Relaxed structures from a DFT study of these cases:
- interstitial S in Nb (Im-3m)
- S on Nb's site in Nb (Im-3m)

They can include metastable forms and reference structures, such as a clean host or a free molecule. Learned potentials proposed many of the starting structures, and made any amorphous part.

A periodic cell (216 Nb and 1 S atoms), relaxed in r2SCAN:
217
Lattice="-9.9131 9.9131 9.9131 9.9131 -9.9131 9.9131 9.9131 9.9131 -9.9131" pbc="T T T"
Nb 11.565 8.216 -8.216
Nb 9.9 6.577 -6.577
Nb 13.23 6.577 -6.577
Nb 9.885 9.913 -6.594
Nb 8.266 4.955 -4.955
Nb 14.864 4.955 -4.955
Nb 11.565 8.254 -4.961
Nb 11.565 4.945 -4.945
Nb 4.955 8.27 -4.938
Nb 8.265 8.266 -4.938
Nb 4.955 11.557 -4.938
Nb 6.625 3.317 -3.317
Nb 9.915 3.305 -3.305
Nb 13.216 3.305 -3.305
Nb 16.506 3.317 -3.317
Nb 3.3 6.619 -3.3
Nb 6.609 6.617 -3.296
Nb 9.917 6.613 -3.295
Nb 3.305 9.913 -3.288
Nb 6.614 9.913 -3.288
Nb 3.3 13.208 -3.3
Nb 6.609 13.209 -3.296
Nb 5.082 1.721 -1.721
Nb 8.325 1.672 -1.672
Nb 11.565 1.661 -1.661
Nb 14.806 1.672 -1.672
Nb 18.049 1.721 -1.721
Nb 8.262 8.266 -1.65
Nb 8.262 11.56 -1.65
Nb 4.953 4.975 -1.647
Nb 8.262 4.975 -1.643
Nb 11.565 4.972 -1.647
Nb 1.652 8.259 -1.644
Nb 4.956 8.263 -1.647
Nb 1.652 11.567 -1.644
Nb 4.956 11.563 -1.647
Nb 4.953 14.851 -1.647
S 1.652 0 0
Nb 3.92 0 0
Nb 6.797 0 0
Nb 9.948 0 0
Nb 13.183 0 0
Nb 16.333 0 0
Nb 19.21 0 0
Nb 3.332 3.319 0
Nb 6.657 3.336 0
Nb 9.932 3.331 0
Nb 13.199 3.331 0
Nb 16.474 3.336 0
Nb 0.007 6.609 0
Nb 3.297 6.609 0
Nb 6.604 6.625 0
Nb 9.913 6.625 0
Nb 3.307 9.913 0
Nb 6.609 9.913 0
Nb 9.911 9.913 0
Nb 0.007 13.218 0
Nb 3.297 13.218 0
Nb 6.604 13.201 0
Nb -1.648 4.975 1.647
Nb 4.953 4.975 1.647
Nb 8.262 4.975 1.643
Nb 11.565 4.972 1.647
Nb 1.652 8.259 1.644
Nb 4.956 8.263 1.647
Nb 1.652 11.567 1.644
Nb 4.956 11.563 1.647
Nb -1.648 14.851 1.647
Nb 4.953 14.851 1.647
Nb 5.082 -1.721 1.721
Nb 8.325 -1.672 1.672
Nb 11.565 -1.661 1.661
Nb 14.806 -1.672 1.672
Nb 18.049 -1.721 1.721
Nb 1.652 1.697 1.697
Nb 5.082 1.721 1.721
Nb 8.325 1.672 1.672
Nb 11.565 1.661 1.661
Nb 14.806 1.672 1.672
Nb 18.049 1.721 1.721
Nb 1.652 4.952 1.659
Nb 8.262 8.266 1.65
Nb 8.262 11.56 1.65
Nb 1.652 14.875 1.659
Nb 6.625 -3.317 3.317
Nb 9.915 -3.305 3.305
Nb 13.216 -3.305 3.305
Nb 16.506 -3.317 3.317
Nb 3.332 0 3.319
Nb 6.657 0 3.336
Nb 9.932 0 3.331
Nb 13.199 0 3.331
Nb 16.474 0 3.336
Nb -0.013 3.337 3.337
Nb 3.317 3.337 3.337
Nb 6.625 3.317 3.317
Nb 9.915 3.305 3.305
Nb 13.216 3.305 3.305
Nb 16.506 3.317 3.317
Nb 0.004 6.619 3.3
Nb 3.3 6.619 3.3
Nb 6.609 6.617 3.296
Nb 9.917 6.613 3.295
Nb 0 9.913 3.288
Nb 3.305 9.913 3.288
Nb 6.614 9.913 3.288
Nb 0.004 13.208 3.3
Nb 3.3 13.208 3.3
Nb 6.609 13.209 3.296
Nb 11.565 -4.945 4.945
Nb 11.565 4.945 4.945
Nb -1.651 8.27 4.938
Nb 1.652 8.266 4.941
Nb 4.955 8.27 4.938
Nb 8.265 8.266 4.938
Nb -1.651 11.557 4.938
Nb 1.652 11.561 4.941
Nb 4.955 11.557 4.938
Nb 8.266 -4.955 4.955
Nb 14.864 -4.955 4.955
Nb 4.953 -1.647 4.975
Nb 8.262 -1.643 4.975
Nb 11.565 -1.647 4.972
Nb -1.648 1.647 4.975
Nb 4.953 1.647 4.975
Nb 8.262 1.643 4.975
Nb 11.565 1.647 4.972
Nb 1.652 1.659 4.952
Nb -1.647 4.958 4.958
Nb 1.652 4.968 4.968
Nb 4.951 4.958 4.958
Nb 8.266 4.955 4.955
Nb 14.864 4.955 4.955
Nb 11.565 8.254 4.961
Nb 9.9 -6.577 6.577
Nb 13.23 -6.577 6.577
Nb 3.3 -3.3 6.619
Nb 6.609 -3.296 6.617
Nb 9.917 -3.295 6.613
Nb 0.007 0 6.609
Nb 3.297 0 6.609
Nb 6.604 0 6.625
Nb 9.913 0 6.625
Nb 0.004 3.3 6.619
Nb 3.3 3.3 6.619
Nb 6.609 3.296 6.617
Nb 9.917 3.295 6.613
Nb -3.288 6.596 6.596
Nb 0.002 6.608 6.608
Nb 3.302 6.608 6.608
Nb 6.592 6.596 6.596
Nb 9.9 6.577 6.577
Nb 13.231 6.577 6.577
Nb -6.581 9.913 6.594
Nb -3.256 9.913 6.578
Nb 0.019 9.913 6.582
Nb 3.285 9.913 6.582
Nb 6.561 9.913 6.578
Nb 9.885 9.913 6.594
Nb 11.565 -8.216 8.216
Nb -4.831 8.192 8.192
Nb -1.588 8.241 8.241
Nb 4.893 8.241 8.241
Nb 8.136 8.192 8.192
Nb 11.565 8.216 8.216
Nb 11.565 -4.961 8.254
Nb 4.955 -4.938 8.27
Nb 8.265 -4.938 8.266
Nb 8.262 -1.65 8.266
Nb 1.652 -1.644 8.259
Nb 4.956 -1.647 8.263
Nb 1.652 1.644 8.259
Nb 4.956 1.647 8.263
Nb 8.262 1.65 8.266
Nb -1.651 4.938 8.27
Nb 1.652 4.941 8.266
Nb 4.955 4.938 8.27
Nb 8.265 4.938 8.266
Nb 11.565 4.961 8.254
Nb 1.652 8.252 8.252
Nb 9.885 -6.594 9.913
Nb 3.305 -3.288 9.913
Nb 6.614 -3.288 9.913
Nb 3.307 0 9.913
Nb 6.609 0 9.913
Nb 9.911 0 9.913
Nb 0 3.288 9.913
Nb 3.305 3.288 9.913
Nb 6.614 3.288 9.913
Nb -6.581 6.594 9.913
Nb -3.256 6.578 9.913
Nb 0.019 6.582 9.913
Nb 3.285 6.582 9.913
Nb 6.561 6.578 9.913
Nb 9.885 6.594 9.913
Nb 4.955 -4.938 11.557
Nb 8.262 -1.65 11.56
Nb 1.652 -1.644 11.567
Nb 4.956 -1.647 11.563
Nb 1.652 1.644 11.567
Nb 4.956 1.647 11.563
Nb 8.262 1.65 11.56
Nb -1.651 4.938 11.557
Nb 1.652 4.941 11.561
Nb 4.955 4.938 11.557
Nb 3.3 -3.3 13.208
Nb 6.609 -3.296 13.209
Nb 0.007 0 13.218
Nb 3.297 0 13.218
Nb 6.604 0 13.201
Nb 0.004 3.3 13.208
Nb 3.3 3.3 13.208
Nb 6.609 3.296 13.209
Nb 4.953 -1.647 14.851
Nb -1.648 1.647 14.851
Nb 4.953 1.647 14.851
Nb 1.652 1.659 14.875

A periodic cell (215 Nb and 1 S atoms), relaxed in r2SCAN:
216
Lattice="-9.9131 9.9131 9.9131 9.9131 -9.9131 9.9131 9.9131 9.9131 -9.9131" pbc="T T T"
Nb 4.966 4.966 -4.957
Nb 11.576 4.976 -4.965
Nb 8.279 8.279 -5.028
Nb 4.976 11.576 -4.965
Nb 3.317 3.317 -3.298
Nb 6.608 3.309 -3.304
Nb 9.918 3.312 -3.311
Nb 13.231 3.304 -3.293
Nb 3.309 6.608 -3.304
Nb 6.619 6.619 -3.337
Nb 9.918 6.62 -3.343
Nb 3.312 9.918 -3.311
Nb 6.62 9.918 -3.343
Nb 9.912 9.912 -3.322
Nb 3.304 13.231 -3.293
Nb 11.557 1.656 -1.654
Nb 4.966 4.966 -1.655
Nb 8.269 4.959 -1.676
Nb 11.578 4.955 -1.658
Nb 4.959 8.269 -1.676
Nb 8.263 8.263 -1.688
Nb 11.563 8.255 -1.665
Nb 1.656 11.557 -1.654
Nb 4.955 11.578 -1.658
Nb 8.255 11.563 -1.665
Nb 1.633 1.633 -1.623
Nb 4.927 1.657 -1.633
Nb 1.657 4.927 -1.633
Nb 14.89 4.931 -1.641
Nb 4.931 14.89 -1.641
Nb 3.279 0.037 0.037
Nb 16.559 3.248 0.009
Nb 0.037 3.279 0.037
Nb 3.339 3.339 0.028
Nb 6.623 3.309 -0.005
Nb 9.921 3.305 -0.009
Nb 13.236 3.297 0.007
Nb 3.309 6.623 -0.005
Nb 6.619 6.619 -0.024
Nb 9.922 6.605 -0.023
Nb 3.305 9.921 -0.009
Nb 6.605 9.922 -0.023
Nb 9.911 9.911 -0.009
Nb 3.297 13.236 0.007
Nb 3.248 16.559 0.009
S 0.309 0.309 0.309
Nb 1.633 -1.623 1.633
Nb -1.623 1.633 1.633
Nb 8.275 1.647 1.647
Nb 8.283 4.957 1.634
Nb 1.647 8.275 1.647
Nb 4.957 8.283 1.634
Nb 8.263 8.263 1.622
Nb 11.557 -1.654 1.656
Nb 4.927 -1.633 1.657
Nb 4.989 1.672 1.672
Nb 11.571 1.654 1.654
Nb 14.885 1.657 1.657
Nb -1.633 4.927 1.657
Nb 1.672 4.989 1.672
Nb 4.981 4.981 1.655
Nb 11.581 4.959 1.651
Nb -1.654 11.557 1.656
Nb 1.654 11.571 1.654
Nb 4.959 11.581 1.651
Nb 1.657 14.885 1.657
Nb 1.752 1.752 1.752
Nb 16.559 0.009 3.248
Nb 0.009 16.559 3.248
Nb 3.317 -3.298 3.317
Nb 6.608 -3.304 3.309
Nb 9.918 -3.311 3.312
Nb 13.231 -3.293 3.304
Nb 0.037 0.037 3.279
Nb 3.339 0.028 3.339
Nb 6.623 -0.005 3.309
Nb 9.921 -0.009 3.305
Nb 13.236 0.007 3.297
Nb -3.298 3.317 3.317
Nb 0.028 3.339 3.339
Nb 6.642 3.302 3.302
Nb 9.936 3.297 3.297
Nb 13.233 3.308 3.308
Nb -3.304 6.608 3.309
Nb -0.005 6.623 3.309
Nb 3.302 6.642 3.302
Nb 6.617 6.617 3.275
Nb 9.919 6.608 3.289
Nb -3.311 9.918 3.312
Nb -0.009 9.921 3.305
Nb 3.297 9.936 3.297
Nb 6.608 9.919 3.289
Nb 9.909 9.909 3.284
Nb -3.293 13.231 3.304
Nb 0.007 13.236 3.297
Nb 3.308 13.233 3.308
Nb 3.364 3.364 3.364
Nb 1.657 -1.633 4.927
Nb 14.89 -1.641 4.931
Nb -1.633 1.657 4.927
Nb 8.268 4.939 4.939
Nb 8.236 8.236 4.93
Nb 4.939 8.268 4.939
Nb -1.641 14.89 4.931
Nb 4.966 -4.957 4.966
Nb 11.576 -4.965 4.976
Nb 4.966 -1.655 4.966
Nb 8.269 -1.676 4.959
Nb 11.578 -1.658 4.955
Nb 8.283 1.634 4.957
Nb 1.672 1.672 4.989
Nb 4.981 1.655 4.981
Nb 11.581 1.651 4.959
Nb -4.957 4.966 4.966
Nb -1.655 4.966 4.966
Nb 1.655 4.981 4.981
Nb 4.966 4.966 4.966
Nb 11.569 4.962 4.962
Nb -1.676 8.269 4.959
Nb 1.634 8.283 4.957
Nb 11.55 8.255 4.973
Nb -4.965 11.576 4.976
Nb -1.658 11.578 4.955
Nb 1.651 11.581 4.959
Nb 4.962 11.569 4.962
Nb 8.255 11.55 4.973
Nb 9.882 9.882 6.522
Nb 3.309 -3.304 6.608
Nb 6.619 -3.337 6.619
Nb 9.918 -3.343 6.62
Nb 3.309 -0.005 6.623
Nb 6.619 -0.024 6.619
Nb 9.922 -0.023 6.605
Nb -3.304 3.309 6.608
Nb -0.005 3.309 6.623
Nb 3.302 3.302 6.642
Nb 6.617 3.275 6.617
Nb 9.919 3.289 6.608
Nb -3.337 6.619 6.619
Nb -0.024 6.619 6.619
Nb 3.275 6.617 6.617
Nb 6.585 6.585 6.585
Nb 9.892 6.603 6.603
Nb 13.181 6.625 6.625
Nb -3.343 9.918 6.62
Nb -0.023 9.922 6.605
Nb 3.289 9.919 6.608
Nb 6.603 9.892 6.603
Nb 6.625 13.181 6.625
Nb 8.236 4.93 8.236
Nb 4.93 8.236 8.236
Nb 8.222 8.222 8.222
Nb 8.279 -5.028 8.279
Nb 4.959 -1.676 8.269
Nb 8.263 -1.688 8.263
Nb 11.563 -1.665 8.255
Nb 1.647 1.647 8.275
Nb 4.957 1.634 8.283
Nb 8.263 1.622 8.263
Nb 4.939 4.939 8.268
Nb -1.676 4.959 8.269
Nb 1.634 4.957 8.283
Nb 11.55 4.973 8.255
Nb -5.028 8.279 8.279
Nb -1.688 8.263 8.263
Nb 1.622 8.263 8.263
Nb 11.422 8.322 8.322
Nb 8.322 11.422 8.322
Nb -1.665 11.563 8.255
Nb 4.973 11.55 8.255
Nb 3.312 -3.311 9.918
Nb 6.62 -3.343 9.918
Nb 9.912 -3.322 9.912
Nb 3.305 -0.009 9.921
Nb 6.605 -0.023 9.922
Nb 9.911 -0.009 9.911
Nb -3.311 3.312 9.918
Nb -0.009 3.305 9.921
Nb 3.297 3.297 9.936
Nb 6.608 3.289 9.919
Nb 9.909 3.284 9.909
Nb 9.882 6.522 9.882
Nb -3.343 6.62 9.918
Nb -0.023 6.605 9.922
Nb 3.289 6.608 9.919
Nb 6.603 6.603 9.892
Nb -3.322 9.912 9.912
Nb -0.009 9.911 9.911
Nb 3.284 9.909 9.909
Nb 6.522 9.882 9.882
Nb 8.322 8.322 11.422
Nb 4.976 -4.965 11.576
Nb 1.656 -1.654 11.557
Nb 4.955 -1.658 11.578
Nb 8.255 -1.665 11.563
Nb -1.654 1.656 11.557
Nb 1.654 1.654 11.571
Nb 4.959 1.651 11.581
Nb -4.965 4.976 11.576
Nb -1.658 4.955 11.578
Nb 1.651 4.959 11.581
Nb 4.962 4.962 11.569
Nb 8.255 4.973 11.55
Nb -1.665 8.255 11.563
Nb 4.973 8.255 11.55
Nb 3.304 -3.293 13.231
Nb 3.297 0.007 13.236
Nb -3.293 3.304 13.231
Nb 0.007 3.297 13.236
Nb 3.308 3.308 13.233
Nb 6.625 6.625 13.181
Nb 4.931 -1.641 14.89
Nb 1.657 1.657 14.885
Nb -1.641 4.931 14.89
Nb 3.248 0.009 16.559
Nb 0.009 3.248 16.559
